Relaxed surfaces of Y5Si3N9 (Cmce)

Miller indices refer to the conventional cell with roughly a = 10.4 Å, b = 11.0 Å, c = 15.4 Å. A slab's termination, or an adsorbate's site, needn't be the most stable one. Unless it was free, the lattice is the bulk crystal's, which may come from another functional.

A (101) slab with S added as an adsorbate (72 N, 1 S, 24 Si and 40 Y atoms), relaxed in r2SCAN with the first 92 atoms held:
137
Lattice="10.913 0 0 0 18.4452 0 0 0 24.6851" pbc="T T F"
N 9.167 5.047 6.699
N 1.746 14.27 6.699
Y 5.458 1.747 6.751
Y 5.455 10.969 6.751
Si 8.14 6.173 7.256
Si 2.773 15.396 7.256
Y 0.174 6.991 7.553
Y 10.739 16.213 7.553
N 7.091 0.828 7.815
Y 8.76 3.092 7.788
N 1.684 5.38 7.829
N 8.688 7.67 7.792
N 3.822 10.051 7.815
Y 2.153 12.315 7.788
N 9.229 14.602 7.829
N 2.225 16.892 7.792
N 3.951 0.694 7.873
N 6.616 5.826 7.861
N 6.962 9.917 7.873
N 4.297 15.049 7.861
N 4.978 3.41 7.993
N 5.935 12.633 7.993
N 10.743 3.173 8.361
Y 5.643 7.808 8.38
N 0.17 12.396 8.361
Y 5.27 17.031 8.38
Y 2.724 2.773 8.5
Y 8.189 11.996 8.5
Si 5.831 4.628 8.849
N 1.517 8.259 8.779
Si 8.179 9.005 8.78
Si 5.082 13.85 8.849
N 9.396 17.482 8.779
Si 2.734 18.227 8.78
Si 0.516 4.651 8.867
Si 10.397 13.874 8.867
Si 8.145 0.147 9.089
Si 2.768 9.369 9.089
N 1.459 0.708 9.434
N 9.454 9.931 9.434
N 10.516 5.97 9.631
Y 2.873 6.375 9.613
N 0.397 15.192 9.631
Y 8.04 15.597 9.613
Y 5.566 1.39 9.892
N 6.988 3.75 9.911
Y 5.347 10.612 9.892
N 3.925 12.973 9.911
N 8.663 1.539 9.992
N 5.059 5.748 9.961
N 2.25 10.762 9.992
N 5.854 14.971 9.961
N 1.532 4.056 10.116
N 7.04 8.419 10.085
N 3.873 8.484 10.129
N 9.381 13.279 10.116
N 3.873 17.641 10.085
N 7.04 17.707 10.129
Y 8.329 5.885 10.343
Y 2.584 15.108 10.343
Y 10.87 2.151 10.403
Y 0.043 11.374 10.403
N 3.84 2.546 10.668
Y 0 8.046 10.711
N 7.073 11.769 10.668
Y 0 17.269 10.711
Si 8.047 2.851 10.873
Si 2.866 12.074 10.873
Si 2.591 3.506 11.312
Si 8.322 12.729 11.312
N 9.297 3.811 11.517
Y 5.457 7.534 11.474
N 1.616 13.034 11.517
Y 5.457 16.756 11.474
Y 2.873 0.472 11.842
Y 5.413 4.206 11.782
Y 8.04 9.695 11.842
Y 5.5 13.429 11.782
N 6.988 2.301 12.069
N 1.584 7.096 12.056
N 9.329 7.161 12.1
N 3.925 11.524 12.069
N 9.329 16.318 12.056
N 1.584 16.384 12.1
N 10.516 0.609 12.224
N 3.207 4.818 12.193
N 0.397 9.832 12.224
N 7.706 14.041 12.193
N 1.532 2.607 12.274
Y 0.109 4.968 12.294
N 9.381 11.83 12.274
Y 10.804 14.19 12.294
Y 8.113 0.029 12.352
Y 2.792 9.267 12.369
N 7.017 5.741 12.454
N 3.887 14.96 12.458
N 5.06 0.433 12.588
N 5.877 9.659 12.6
Si 2.764 6.254 13.016
Si 8.213 15.445 13.086
Si 0.399 1.716 13.335
Si 8.215 6.564 13.337
N 4.01 7.352 13.304
Si 4.953 10.969 13.346
Si 10.52 10.971 13.317
N 6.942 16.556 13.347
Si 5.973 1.747 13.35
Si 2.705 15.801 13.351
Y 8.283 3.503 13.674
Y 2.656 12.758 13.68
Y 0.089 17.053 13.748
N 5.307 3.233 13.849
Y 10.744 7.946 13.805
N 5.62 12.457 13.844
N 10.516 2.944 14.234
N 9.39 5.579 14.236
N 0.446 12.17 14.213
N 1.242 0.511 14.268
N 7.173 1.005 14.332
N 9.599 9.835 14.251
N 3.755 10.23 14.33
N 1.538 14.85 14.288
Y 3.328 3.205 14.436
N 1.867 5.491 14.434
N 7.664 7.836 14.393
Y 7.613 12.41 14.397
N 9.273 14.782 14.37
N 3.307 17.077 14.368
Y 5.237 8.627 14.686
Y 5.655 17.836 14.652
Si 2.741 0.119 14.906
Si 8.136 9.358 14.915
Y 0.002 13.876 15.432
N 3.788 1.23 15.471
Y 10.849 4.672 15.487
N 7.061 10.439 15.484
S 1.58 6.773 15.698

A (101) slab with S added as an adsorbate (72 N, 1 S, 24 Si and 40 Y atoms), relaxed in r2SCAN with the first 92 atoms held:
137
Lattice="10.913 0 0 0 18.4452 0 0 0 24.6851" pbc="T T F"
N 9.167 5.047 6.699
N 1.746 14.27 6.699
Y 5.458 1.747 6.751
Y 5.455 10.969 6.751
Si 8.14 6.173 7.256
Si 2.773 15.396 7.256
Y 0.174 6.991 7.553
Y 10.739 16.213 7.553
N 7.091 0.828 7.815
Y 8.76 3.092 7.788
N 1.684 5.38 7.829
N 8.688 7.67 7.792
N 3.822 10.051 7.815
Y 2.153 12.315 7.788
N 9.229 14.602 7.829
N 2.225 16.892 7.792
N 3.951 0.694 7.873
N 6.616 5.826 7.861
N 6.962 9.917 7.873
N 4.297 15.049 7.861
N 4.978 3.41 7.993
N 5.935 12.633 7.993
N 10.743 3.173 8.361
Y 5.643 7.808 8.38
N 0.17 12.396 8.361
Y 5.27 17.031 8.38
Y 2.724 2.773 8.5
Y 8.189 11.996 8.5
Si 5.831 4.628 8.849
N 1.517 8.259 8.779
Si 8.179 9.005 8.78
Si 5.082 13.85 8.849
N 9.396 17.482 8.779
Si 2.734 18.227 8.78
Si 0.516 4.651 8.867
Si 10.397 13.874 8.867
Si 8.145 0.147 9.089
Si 2.768 9.369 9.089
N 1.459 0.708 9.434
N 9.454 9.931 9.434
N 10.516 5.97 9.631
Y 2.873 6.375 9.613
N 0.397 15.192 9.631
Y 8.04 15.597 9.613
Y 5.566 1.39 9.892
N 6.988 3.75 9.911
Y 5.347 10.612 9.892
N 3.925 12.973 9.911
N 8.663 1.539 9.992
N 5.059 5.748 9.961
N 2.25 10.762 9.992
N 5.854 14.971 9.961
N 1.532 4.056 10.116
N 7.04 8.419 10.085
N 3.873 8.484 10.129
N 9.381 13.279 10.116
N 3.873 17.641 10.085
N 7.04 17.707 10.129
Y 8.329 5.885 10.343
Y 2.584 15.108 10.343
Y 10.87 2.151 10.403
Y 0.043 11.374 10.403
N 3.84 2.546 10.668
Y 0 8.046 10.711
N 7.073 11.769 10.668
Y 0 17.269 10.711
Si 8.047 2.851 10.873
Si 2.866 12.074 10.873
Si 2.591 3.506 11.312
Si 8.322 12.729 11.312
N 9.297 3.811 11.517
Y 5.457 7.534 11.474
N 1.616 13.034 11.517
Y 5.457 16.756 11.474
Y 2.873 0.472 11.842
Y 5.413 4.206 11.782
Y 8.04 9.695 11.842
Y 5.5 13.429 11.782
N 6.988 2.301 12.069
N 1.584 7.096 12.056
N 9.329 7.161 12.1
N 3.925 11.524 12.069
N 9.329 16.318 12.056
N 1.584 16.384 12.1
N 10.516 0.609 12.224
N 3.207 4.818 12.193
N 0.397 9.832 12.224
N 7.706 14.041 12.193
N 1.532 2.607 12.274
Y 0.109 4.968 12.294
N 9.381 11.83 12.274
Y 10.804 14.19 12.294
Y 8.128 0.066 12.346
Y 2.797 9.264 12.36
N 7.043 5.721 12.494
N 3.91 15.02 12.493
N 5.017 0.417 12.647
N 5.852 9.659 12.575
Si 2.699 6.244 13.071
Si 8.223 15.443 13.077
Si 0.354 1.73 13.327
N 3.98 7.34 13.335
Si 10.537 10.938 13.339
N 6.949 16.545 13.336
Si 5.962 1.75 13.36
Si 8.238 6.578 13.372
Si 4.949 10.975 13.35
Si 2.703 15.848 13.373
Y 8.259 3.604 13.678
Y 2.661 12.769 13.682
Y 0.032 17.035 13.749
Y 10.834 7.783 13.778
N 5.603 12.473 13.842
N 5.267 3.207 13.854
N 10.432 2.964 14.145
N 0.441 12.19 14.203
N 1.101 0.507 14.316
N 7.146 0.96 14.33
Y 3.208 3.438 14.32
N 1.663 5.554 14.335
N 9.436 5.642 14.299
N 9.752 9.732 14.323
N 3.762 10.228 14.339
N 1.556 14.883 14.313
N 7.638 7.885 14.358
Y 7.61 12.475 14.388
N 9.284 14.804 14.368
N 3.274 17.177 14.422
Y 5.281 8.614 14.64
Y 5.712 17.77 14.623
Si 8.22 9.369 14.896
Si 2.572 0.146 14.968
N 7.17 10.503 15.409
Y 0.011 13.884 15.436
Y 0.13 4.522 15.466
N 3.427 1.333 15.758
S 2.557 2.562 16.719

A (101) slab with S added as an adsorbate (72 N, 1 S, 24 Si and 40 Y atoms), relaxed in r2SCAN with the first 92 atoms held:
137
Lattice="10.913 0 0 0 18.4452 0 0 0 24.6851" pbc="T T F"
N 9.167 5.047 6.699
N 1.746 14.27 6.699
Y 5.458 1.747 6.751
Y 5.455 10.969 6.751
Si 8.14 6.173 7.256
Si 2.773 15.396 7.256
Y 0.174 6.991 7.553
Y 10.739 16.213 7.553
N 7.091 0.828 7.815
Y 8.76 3.092 7.788
N 1.684 5.38 7.829
N 8.688 7.67 7.792
N 3.822 10.051 7.815
Y 2.153 12.315 7.788
N 9.229 14.602 7.829
N 2.225 16.892 7.792
N 3.951 0.694 7.873
N 6.616 5.826 7.861
N 6.962 9.917 7.873
N 4.297 15.049 7.861
N 4.978 3.41 7.993
N 5.935 12.633 7.993
N 10.743 3.173 8.361
Y 5.643 7.808 8.38
N 0.17 12.396 8.361
Y 5.27 17.031 8.38
Y 2.724 2.773 8.5
Y 8.189 11.996 8.5
Si 5.831 4.628 8.849
N 1.517 8.259 8.779
Si 8.179 9.005 8.78
Si 5.082 13.85 8.849
N 9.396 17.482 8.779
Si 2.734 18.227 8.78
Si 0.516 4.651 8.867
Si 10.397 13.874 8.867
Si 8.145 0.147 9.089
Si 2.768 9.369 9.089
N 1.459 0.708 9.434
N 9.454 9.931 9.434
N 10.516 5.97 9.631
Y 2.873 6.375 9.613
N 0.397 15.192 9.631
Y 8.04 15.597 9.613
Y 5.566 1.39 9.892
N 6.988 3.75 9.911
Y 5.347 10.612 9.892
N 3.925 12.973 9.911
N 8.663 1.539 9.992
N 5.059 5.748 9.961
N 2.25 10.762 9.992
N 5.854 14.971 9.961
N 1.532 4.056 10.116
N 7.04 8.419 10.085
N 3.873 8.484 10.129
N 9.381 13.279 10.116
N 3.873 17.641 10.085
N 7.04 17.707 10.129
Y 8.329 5.885 10.343
Y 2.584 15.108 10.343
Y 10.87 2.151 10.403
Y 0.043 11.374 10.403
N 3.84 2.546 10.668
Y 0 8.046 10.711
N 7.073 11.769 10.668
Y 0 17.269 10.711
Si 8.047 2.851 10.873
Si 2.866 12.074 10.873
Si 2.591 3.506 11.312
Si 8.322 12.729 11.312
N 9.297 3.811 11.517
Y 5.457 7.534 11.474
N 1.616 13.034 11.517
Y 5.457 16.756 11.474
Y 2.873 0.472 11.842
Y 5.413 4.206 11.782
Y 8.04 9.695 11.842
Y 5.5 13.429 11.782
N 6.988 2.301 12.069
N 1.584 7.096 12.056
N 9.329 7.161 12.1
N 3.925 11.524 12.069
N 9.329 16.318 12.056
N 1.584 16.384 12.1
N 10.516 0.609 12.224
N 3.207 4.818 12.193
N 0.397 9.832 12.224
N 7.706 14.041 12.193
N 1.532 2.607 12.274
Y 0.109 4.968 12.294
N 9.381 11.83 12.274
Y 10.804 14.19 12.294
Y 2.763 9.236 12.294
Y 8.105 0.045 12.361
N 7.04 5.728 12.471
N 3.881 14.956 12.473
N 5.063 0.431 12.576
N 5.823 9.654 12.608
Si 2.712 6.228 13.078
Si 8.211 15.452 13.086
Si 0.379 1.727 13.336
N 4.004 7.331 13.284
Si 10.518 10.943 13.331
Si 4.964 10.983 13.327
N 6.936 16.555 13.348
Si 5.963 1.757 13.35
Si 8.227 6.588 13.352
Si 2.696 15.811 13.354
Y 8.255 3.561 13.675
Y 2.636 12.789 13.661
N 5.3 3.247 13.841
Y 0.01 7.875 13.798
Y 0.08 17.06 13.75
N 5.594 12.458 13.861
N 10.471 2.957 14.21
N 3.57 10.339 14.224
N 0.423 12.178 14.201
N 1.183 0.52 14.303
N 7.149 1.003 14.338
N 9.391 5.644 14.296
N 9.66 9.739 14.253
N 1.526 14.855 14.285
Y 3.292 3.268 14.383
N 1.666 5.548 14.362
N 7.579 7.853 14.372
Y 7.619 12.466 14.385
N 9.255 14.772 14.375
N 3.275 17.104 14.362
Y 5.636 17.844 14.641
Y 5.266 8.547 14.655
Si 2.705 0.15 14.897
Si 8.159 9.352 14.882
N 3.751 1.28 15.424
Y 0.015 4.662 15.43
N 7.1 10.478 15.4
Y 10.907 13.87 15.435
S 2.853 9.483 15.563

A (101) slab with S added as an adsorbate (72 N, 1 S, 24 Si and 40 Y atoms, net moment 2 μB), relaxed in r2SCAN with the first 92 atoms held:
137
Lattice="10.913 0 0 0 18.4452 0 0 0 24.6851" pbc="T T F"
N 9.167 5.047 6.699
N 1.746 14.27 6.699
Y 5.458 1.747 6.751
Y 5.455 10.969 6.751
Si 8.14 6.173 7.256
Si 2.773 15.396 7.256
Y 0.174 6.991 7.553
Y 10.739 16.213 7.553
N 7.091 0.828 7.815
Y 8.76 3.092 7.788
N 1.684 5.38 7.829
N 8.688 7.67 7.792
N 3.822 10.051 7.815
Y 2.153 12.315 7.788
N 9.229 14.602 7.829
N 2.225 16.892 7.792
N 3.951 0.694 7.873
N 6.616 5.826 7.861
N 6.962 9.917 7.873
N 4.297 15.049 7.861
N 4.978 3.41 7.993
N 5.935 12.633 7.993
N 10.743 3.173 8.361
Y 5.643 7.808 8.38
N 0.17 12.396 8.361
Y 5.27 17.031 8.38
Y 2.724 2.773 8.5
Y 8.189 11.996 8.5
Si 5.831 4.628 8.849
N 1.517 8.259 8.779
Si 8.179 9.005 8.78
Si 5.082 13.85 8.849
N 9.396 17.482 8.779
Si 2.734 18.227 8.78
Si 0.516 4.651 8.867
Si 10.397 13.874 8.867
Si 8.145 0.147 9.089
Si 2.768 9.369 9.089
N 1.459 0.708 9.434
N 9.454 9.931 9.434
N 10.516 5.97 9.631
Y 2.873 6.375 9.613
N 0.397 15.192 9.631
Y 8.04 15.597 9.613
Y 5.566 1.39 9.892
N 6.988 3.75 9.911
Y 5.347 10.612 9.892
N 3.925 12.973 9.911
N 8.663 1.539 9.992
N 5.059 5.748 9.961
N 2.25 10.762 9.992
N 5.854 14.971 9.961
N 1.532 4.056 10.116
N 7.04 8.419 10.085
N 3.873 8.484 10.129
N 9.381 13.279 10.116
N 3.873 17.641 10.085
N 7.04 17.707 10.129
Y 8.329 5.885 10.343
Y 2.584 15.108 10.343
Y 10.87 2.151 10.403
Y 0.043 11.374 10.403
N 3.84 2.546 10.668
Y 0 8.046 10.711
N 7.073 11.769 10.668
Y 0 17.269 10.711
Si 8.047 2.851 10.873
Si 2.866 12.074 10.873
Si 2.591 3.506 11.312
Si 8.322 12.729 11.312
N 9.297 3.811 11.517
Y 5.457 7.534 11.474
N 1.616 13.034 11.517
Y 5.457 16.756 11.474
Y 2.873 0.472 11.842
Y 5.413 4.206 11.782
Y 8.04 9.695 11.842
Y 5.5 13.429 11.782
N 6.988 2.301 12.069
N 1.584 7.096 12.056
N 9.329 7.161 12.1
N 3.925 11.524 12.069
N 9.329 16.318 12.056
N 1.584 16.384 12.1
N 10.516 0.609 12.224
N 3.207 4.818 12.193
N 0.397 9.832 12.224
N 7.706 14.041 12.193
N 1.532 2.607 12.274
Y 0.109 4.968 12.294
N 9.381 11.83 12.274
Y 10.804 14.19 12.294
Y 2.799 9.22 12.275
N 3.939 14.979 12.319
Y 8.125 18.41 12.307
N 6.976 5.782 12.435
N 5.061 0.397 12.592
N 5.819 9.618 12.556
Si 2.685 6.21 13.104
Si 8.226 15.458 13.103
Si 0.481 1.704 13.312
Si 5.946 1.695 13.289
Si 8.202 6.549 13.343
Si 5 10.974 13.298
Si 2.743 15.727 13.268
N 3.934 7.381 13.379
Si 10.539 10.948 13.366
N 6.969 16.601 13.37
Y 8.38 3.416 13.695
Y 10.874 7.804 13.747
Y 2.498 12.654 13.689
N 5.748 12.408 13.811
Y 0.164 17.169 13.778
N 5.14 3.048 13.899
N 1.629 0.639 14.074
N 1.598 14.694 14.096
N 10.569 2.888 14.277
N 9.306 5.527 14.267
N 1.49 5.73 14.345
N 9.732 9.709 14.286
N 0.361 12.179 14.303
N 9.266 14.735 14.345
N 3.369 16.927 14.29
N 7.105 1.064 14.406
N 7.642 7.841 14.377
N 3.866 10.296 14.418
Y 7.815 12.481 14.369
Y 3.218 2.47 14.72
Y 5.364 8.599 14.652
Y 5.465 17.793 14.724
Si 8.229 9.336 14.899
Si 2.556 18.109 15.233
Y 10.901 4.68 15.443
N 7.161 10.466 15.382
Y 0.097 14.17 15.496
N 3.761 0.708 15.808
S 0.937 17.069 16.377

A (101) slab (72 N, 24 Si and 40 Y atoms), relaxed in r2SCAN with the first 92 atoms held:
136
Lattice="10.913 0 0 0 18.4452 0 0 0 24.6851" pbc="T T F"
N 9.167 5.047 6.699
N 1.746 14.27 6.699
Y 5.458 1.747 6.751
Y 5.455 10.969 6.751
Si 8.14 6.173 7.256
Si 2.773 15.396 7.256
Y 0.174 6.991 7.553
Y 10.739 16.213 7.553
N 7.091 0.828 7.815
Y 8.76 3.092 7.788
N 1.684 5.38 7.829
N 8.688 7.67 7.792
N 3.822 10.051 7.815
Y 2.153 12.315 7.788
N 9.229 14.602 7.829
N 2.225 16.892 7.792
N 3.951 0.694 7.873
N 6.616 5.826 7.861
N 6.962 9.917 7.873
N 4.297 15.049 7.861
N 4.978 3.41 7.993
N 5.935 12.633 7.993
N 10.743 3.173 8.361
Y 5.643 7.808 8.38
N 0.17 12.396 8.361
Y 5.27 17.031 8.38
Y 2.724 2.773 8.5
Y 8.189 11.996 8.5
Si 5.831 4.628 8.849
N 1.517 8.259 8.779
Si 8.179 9.005 8.78
Si 5.082 13.85 8.849
N 9.396 17.482 8.779
Si 2.734 18.227 8.78
Si 0.516 4.651 8.867
Si 10.397 13.874 8.867
Si 8.145 0.147 9.089
Si 2.768 9.369 9.089
N 1.459 0.708 9.434
N 9.454 9.931 9.434
N 10.516 5.97 9.631
Y 2.873 6.375 9.613
N 0.397 15.192 9.631
Y 8.04 15.597 9.613
Y 5.566 1.39 9.892
N 6.988 3.75 9.911
Y 5.347 10.612 9.892
N 3.925 12.973 9.911
N 8.663 1.539 9.992
N 5.059 5.748 9.961
N 2.25 10.762 9.992
N 5.854 14.971 9.961
N 1.532 4.056 10.116
N 7.04 8.419 10.085
N 3.873 8.484 10.129
N 9.381 13.279 10.116
N 3.873 17.641 10.085
N 7.04 17.707 10.129
Y 8.329 5.885 10.343
Y 2.584 15.108 10.343
Y 10.87 2.151 10.403
Y 0.043 11.374 10.403
N 3.84 2.546 10.668
Y 0 8.046 10.711
N 7.073 11.769 10.668
Y 0 17.269 10.711
Si 8.047 2.851 10.873
Si 2.866 12.074 10.873
Si 2.591 3.506 11.312
Si 8.322 12.729 11.312
N 9.297 3.811 11.517
Y 5.457 7.534 11.474
N 1.616 13.034 11.517
Y 5.457 16.756 11.474
Y 2.873 0.472 11.842
Y 5.413 4.206 11.782
Y 8.04 9.695 11.842
Y 5.5 13.429 11.782
N 6.988 2.301 12.069
N 1.584 7.096 12.056
N 9.329 7.161 12.1
N 3.925 11.524 12.069
N 9.329 16.318 12.056
N 1.584 16.384 12.1
N 10.516 0.609 12.224
N 3.207 4.818 12.193
N 0.397 9.832 12.224
N 7.706 14.041 12.193
N 1.532 2.607 12.274
Y 0.109 4.968 12.294
N 9.381 11.83 12.274
Y 10.804 14.19 12.294
Y 8.108 0.04 12.357
Y 2.805 9.264 12.358
N 7.024 5.747 12.465
N 3.888 14.967 12.467
N 5.062 0.433 12.581
N 5.852 9.656 12.582
Si 2.701 6.229 13.083
Si 8.212 15.451 13.084
Si 0.382 1.723 13.334
N 3.974 7.336 13.349
Si 10.531 10.947 13.334
N 6.939 16.558 13.348
Si 5.965 1.757 13.351
Si 8.212 6.586 13.354
Si 4.948 10.978 13.351
Si 2.7 15.81 13.353
Y 8.259 3.54 13.678
Y 10.829 7.837 13.748
Y 2.657 12.767 13.677
Y 0.082 17.056 13.749
N 5.302 3.247 13.843
N 5.608 12.47 13.846
N 10.473 2.949 14.213
N 0.441 12.174 14.212
N 1.188 0.517 14.3
N 7.154 1.007 14.339
N 9.376 5.629 14.29
N 9.721 9.744 14.298
N 3.759 10.229 14.338
N 1.535 14.855 14.29
Y 3.295 3.264 14.383
N 1.653 5.557 14.373
N 7.635 7.881 14.365
Y 7.615 12.483 14.386
N 9.261 14.78 14.374
N 3.281 17.105 14.363
Y 5.272 8.619 14.64
Y 5.639 17.842 14.639
Si 2.709 0.149 14.899
Si 8.204 9.371 14.902
N 3.747 1.282 15.433
Y 0.002 4.654 15.431
N 7.164 10.503 15.439
Y 10.911 13.876 15.43

A (101) slab (72 N, 24 Si and 40 Y atoms), relaxed in HSE06+D4 with the first 92 atoms held:
136
Lattice="10.913 0 0 0 18.4452 0 0 0 24.6851" pbc="T T F"
N 9.167 5.047 6.699
N 1.746 14.27 6.699
Y 5.458 1.747 6.751
Y 5.455 10.969 6.751
Si 8.14 6.173 7.256
Si 2.773 15.396 7.256
Y 0.174 6.991 7.553
Y 10.739 16.213 7.553
N 7.091 0.828 7.815
Y 8.76 3.092 7.788
N 1.684 5.38 7.829
N 8.688 7.67 7.792
N 3.822 10.051 7.815
Y 2.153 12.315 7.788
N 9.229 14.602 7.829
N 2.225 16.892 7.792
N 3.951 0.694 7.873
N 6.616 5.826 7.861
N 6.962 9.917 7.873
N 4.297 15.049 7.861
N 4.978 3.41 7.993
N 5.935 12.633 7.993
N 10.743 3.173 8.361
Y 5.643 7.808 8.38
N 0.17 12.396 8.361
Y 5.27 17.031 8.38
Y 2.724 2.773 8.5
Y 8.189 11.996 8.5
Si 5.831 4.628 8.849
N 1.517 8.259 8.779
Si 8.179 9.005 8.78
Si 5.082 13.85 8.849
N 9.396 17.482 8.779
Si 2.734 18.227 8.78
Si 0.516 4.651 8.867
Si 10.397 13.874 8.867
Si 8.145 0.147 9.089
Si 2.768 9.369 9.089
N 1.459 0.708 9.434
N 9.454 9.931 9.434
N 10.516 5.97 9.631
Y 2.873 6.375 9.613
N 0.397 15.192 9.631
Y 8.04 15.597 9.613
Y 5.566 1.39 9.892
N 6.988 3.75 9.911
Y 5.347 10.612 9.892
N 3.925 12.973 9.911
N 8.663 1.539 9.992
N 5.059 5.748 9.961
N 2.25 10.762 9.992
N 5.854 14.971 9.961
N 1.532 4.056 10.116
N 7.04 8.419 10.085
N 3.873 8.484 10.129
N 9.381 13.279 10.116
N 3.873 17.641 10.085
N 7.04 17.707 10.129
Y 8.329 5.885 10.343
Y 2.584 15.108 10.343
Y 10.87 2.151 10.403
Y 0.043 11.374 10.403
N 3.84 2.546 10.668
Y 0 8.046 10.711
N 7.073 11.769 10.668
Y 0 17.269 10.711
Si 8.047 2.851 10.873
Si 2.866 12.074 10.873
Si 2.591 3.506 11.312
Si 8.322 12.729 11.312
N 9.297 3.811 11.517
Y 5.457 7.534 11.474
N 1.616 13.034 11.517
Y 5.457 16.756 11.474
Y 2.873 0.472 11.842
Y 5.413 4.206 11.782
Y 8.04 9.695 11.842
Y 5.5 13.429 11.782
N 6.988 2.301 12.069
N 1.584 7.096 12.056
N 9.329 7.161 12.1
N 3.925 11.524 12.069
N 9.329 16.318 12.056
N 1.584 16.384 12.1
N 10.516 0.609 12.224
N 3.207 4.818 12.193
N 0.397 9.832 12.224
N 7.706 14.041 12.193
N 1.532 2.607 12.274
Y 0.109 4.968 12.294
N 9.381 11.83 12.274
Y 10.804 14.19 12.294
Y 8.101 0.043 12.342
Y 2.812 9.265 12.342
N 7.027 5.743 12.441
N 3.886 14.966 12.441
N 5.062 0.429 12.55
N 5.851 9.651 12.55
Si 2.699 6.23 13.071
Si 8.214 15.453 13.071
Si 0.382 1.723 13.322
Si 5.952 1.753 13.333
Si 8.211 6.581 13.333
N 3.974 7.335 13.324
Si 10.531 10.946 13.322
Si 4.961 10.975 13.333
Si 2.702 15.804 13.333
N 6.939 16.558 13.324
Y 8.264 3.538 13.649
Y 2.649 12.761 13.649
Y 10.827 7.842 13.72
Y 0.086 17.064 13.72
N 5.293 3.246 13.815
N 5.62 12.469 13.815
N 10.471 2.952 14.194
N 0.442 12.175 14.194
N 1.187 0.51 14.28
N 7.141 0.994 14.312
Y 3.294 3.272 14.342
N 1.641 5.549 14.35
N 9.37 5.621 14.268
N 7.627 7.885 14.326
N 9.726 9.732 14.28
N 3.772 10.216 14.312
Y 7.619 12.494 14.342
N 1.543 14.844 14.268
N 9.272 14.771 14.35
N 3.286 17.108 14.326
Y 5.272 8.619 14.595
Y 5.641 17.841 14.595
Si 2.717 0.153 14.85
Si 8.196 9.376 14.85
N 3.748 1.291 15.37
Y 10.908 4.653 15.395
N 7.165 10.514 15.37
Y 0.005 13.876 15.395

A (101) slab with O added as an adsorbate (72 N, 1 O, 24 Si and 40 Y atoms), relaxed in HSE06+D4 with the first 92 atoms held:
137
Lattice="10.913 0 0 0 18.4452 0 0 0 24.6851" pbc="T T F"
N 9.167 5.047 6.699
N 1.746 14.27 6.699
Y 5.458 1.747 6.751
Y 5.455 10.969 6.751
Si 8.14 6.173 7.256
Si 2.773 15.396 7.256
Y 0.174 6.991 7.553
Y 10.739 16.213 7.553
N 7.091 0.828 7.815
Y 8.76 3.092 7.788
N 1.684 5.38 7.829
N 8.688 7.67 7.792
N 3.822 10.051 7.815
Y 2.153 12.315 7.788
N 9.229 14.602 7.829
N 2.225 16.892 7.792
N 3.951 0.694 7.873
N 6.616 5.826 7.861
N 6.962 9.917 7.873
N 4.297 15.049 7.861
N 4.978 3.41 7.993
N 5.935 12.633 7.993
N 10.743 3.173 8.361
Y 5.643 7.808 8.38
N 0.17 12.396 8.361
Y 5.27 17.031 8.38
Y 2.724 2.773 8.5
Y 8.189 11.996 8.5
Si 5.831 4.628 8.849
N 1.517 8.259 8.779
Si 8.179 9.005 8.78
Si 5.082 13.85 8.849
N 9.396 17.482 8.779
Si 2.734 18.227 8.78
Si 0.516 4.651 8.867
Si 10.397 13.874 8.867
Si 8.145 0.147 9.089
Si 2.768 9.369 9.089
N 1.459 0.708 9.434
N 9.454 9.931 9.434
N 10.516 5.97 9.631
Y 2.873 6.375 9.613
N 0.397 15.192 9.631
Y 8.04 15.597 9.613
Y 5.566 1.39 9.892
N 6.988 3.75 9.911
Y 5.347 10.612 9.892
N 3.925 12.973 9.911
N 8.663 1.539 9.992
N 5.059 5.748 9.961
N 2.25 10.762 9.992
N 5.854 14.971 9.961
N 1.532 4.056 10.116
N 7.04 8.419 10.085
N 3.873 8.484 10.129
N 9.381 13.279 10.116
N 3.873 17.641 10.085
N 7.04 17.707 10.129
Y 8.329 5.885 10.343
Y 2.584 15.108 10.343
Y 10.87 2.151 10.403
Y 0.043 11.374 10.403
N 3.84 2.546 10.668
Y 0 8.046 10.711
N 7.073 11.769 10.668
Y 0 17.269 10.711
Si 8.047 2.851 10.873
Si 2.866 12.074 10.873
Si 2.591 3.506 11.312
Si 8.322 12.729 11.312
N 9.297 3.811 11.517
Y 5.457 7.534 11.474
N 1.616 13.034 11.517
Y 5.457 16.756 11.474
Y 2.873 0.472 11.842
Y 5.413 4.206 11.782
Y 8.04 9.695 11.842
Y 5.5 13.429 11.782
N 6.988 2.301 12.069
N 1.584 7.096 12.056
N 9.329 7.161 12.1
N 3.925 11.524 12.069
N 9.329 16.318 12.056
N 1.584 16.384 12.1
N 10.516 0.609 12.224
N 3.207 4.818 12.193
N 0.397 9.832 12.224
N 7.706 14.041 12.193
N 1.532 2.607 12.274
Y 0.109 4.968 12.294
N 9.381 11.83 12.274
Y 10.804 14.19 12.294
Y 8.115 0.035 12.343
Y 2.812 9.28 12.342
N 7.026 5.745 12.435
N 3.877 14.949 12.421
N 5.855 9.656 12.549
N 5.036 0.443 12.586
Si 2.748 6.263 12.999
Si 8.212 15.452 13.069
Si 0.405 1.726 13.313
Si 5.988 1.74 13.345
Si 8.214 6.574 13.332
N 4.004 7.35 13.296
Si 10.531 10.948 13.322
Si 4.962 10.978 13.332
Si 2.702 15.777 13.325
N 6.931 16.549 13.31
Y 8.245 3.559 13.647
Y 2.643 12.756 13.648
Y 10.803 7.85 13.739
Y 0.113 17.081 13.713
N 5.616 12.472 13.817
N 5.376 3.24 13.861
N 1.3 0.533 14.228
N 10.481 2.944 14.19
N 0.441 12.173 14.194
N 7.179 0.956 14.298
N 9.366 5.613 14.259
N 1.58 5.759 14.3
N 7.639 7.885 14.326
N 9.728 9.744 14.29
N 3.774 10.213 14.31
Y 7.618 12.497 14.336
N 1.53 14.828 14.251
N 3.306 17.03 14.349
N 9.263 14.768 14.352
Y 3.39 3.082 14.471
Y 5.29 8.626 14.596
Y 5.656 17.83 14.626
Si 2.775 0.073 14.881
Si 8.199 9.375 14.851
O 2.169 4.834 15.322
Y 10.908 4.606 15.422
N 7.156 10.509 15.354
Y 10.911 13.874 15.394
N 3.853 1.122 15.49
